Relaxed surfaces of CSeSc2 (R-3m)

Miller indices refer to the conventional cell with roughly a = 3.5 Å, c = 17.6 Å. A slab's termination, or an adsorbate's site, needn't be the most stable one. Unless it was free, the lattice is the bulk crystal's, which may come from another functional.

A (10-14) slab (3 C, 6 Sc and 3 Se atoms), relaxed in RPBE:
12
Lattice="3.5378 0 0 0 7.4338 0 0 0 20.3857" pbc="T T F"
Se 1.769 1.968 7.306
Sc 0 4.22 7.626
C 1.769 5.693 7.856
Sc 0 7.292 7.895
Sc 1.769 5.856 10.106
C 0 0 10.193
Se 0 3.717 10.193
Sc 1.769 1.577 10.28
Sc 0 0.141 12.491
C 1.769 1.741 12.53
Sc 0 3.214 12.759
Se 1.769 5.466 13.08

A (10-14) slab with N added as an adsorbate (6 C, 1 N, 12 Sc and 6 Se atoms), relaxed in RPBE with the first 14 atoms held:
25
Lattice="7.0756 0 0 0 7.4338 0 0 0 20.3857" pbc="T T F"
Se 1.769 1.968 6.056
Se 5.307 1.968 6.056
Sc 0 4.22 6.376
Sc 3.538 4.22 6.376
C 1.769 5.693 6.606
C 5.307 5.693 6.606
Sc 0 7.292 6.645
Sc 3.538 7.292 6.645
C 0 0 8.943
C 3.538 0 8.943
Se 0 3.717 8.943
Se 3.538 3.717 8.943
Sc 1.769 5.856 8.856
Sc 5.307 5.856 8.856
Sc 1.769 1.566 8.989
Sc 5.307 1.599 9.001
Sc 3.613 0.136 11.188
Sc 7.001 0.136 11.188
C 1.769 1.742 11.207
C 5.307 1.746 11.305
Sc 3.618 3.274 11.57
Sc 6.996 3.274 11.57
Se 1.769 5.615 11.78
Se 5.307 5.474 11.857
N 1.77 2.375 12.355

A (10-14) slab with N added as an adsorbate (6 C, 1 N, 12 Sc and 6 Se atoms), relaxed in RPBE with the first 14 atoms held:
25
Lattice="7.0756 0 0 0 7.4338 0 0 0 20.3857" pbc="T T F"
Se 1.769 1.968 6.056
Se 5.307 1.968 6.056
Sc 0 4.22 6.376
Sc 3.538 4.22 6.376
C 1.769 5.693 6.606
C 5.307 5.693 6.606
Sc 0 7.292 6.645
Sc 3.538 7.292 6.645
C 0 0 8.943
C 3.538 0 8.943
Se 0 3.717 8.943
Se 3.538 3.717 8.943
Sc 1.769 5.856 8.856
Sc 5.307 5.856 8.856
Sc 1.792 1.543 9.044
Sc 5.318 1.59 9.006
Sc 6.896 7.433 11.199
Sc 3.587 0.193 11.259
C 5.381 1.752 11.268
N 1.323 1.3 11.416
Sc 0.051 3.202 11.526
Sc 3.881 3.44 11.523
C 2.28 2.134 11.58
Se 1.827 5.49 11.742
Se 5.392 5.486 12.178
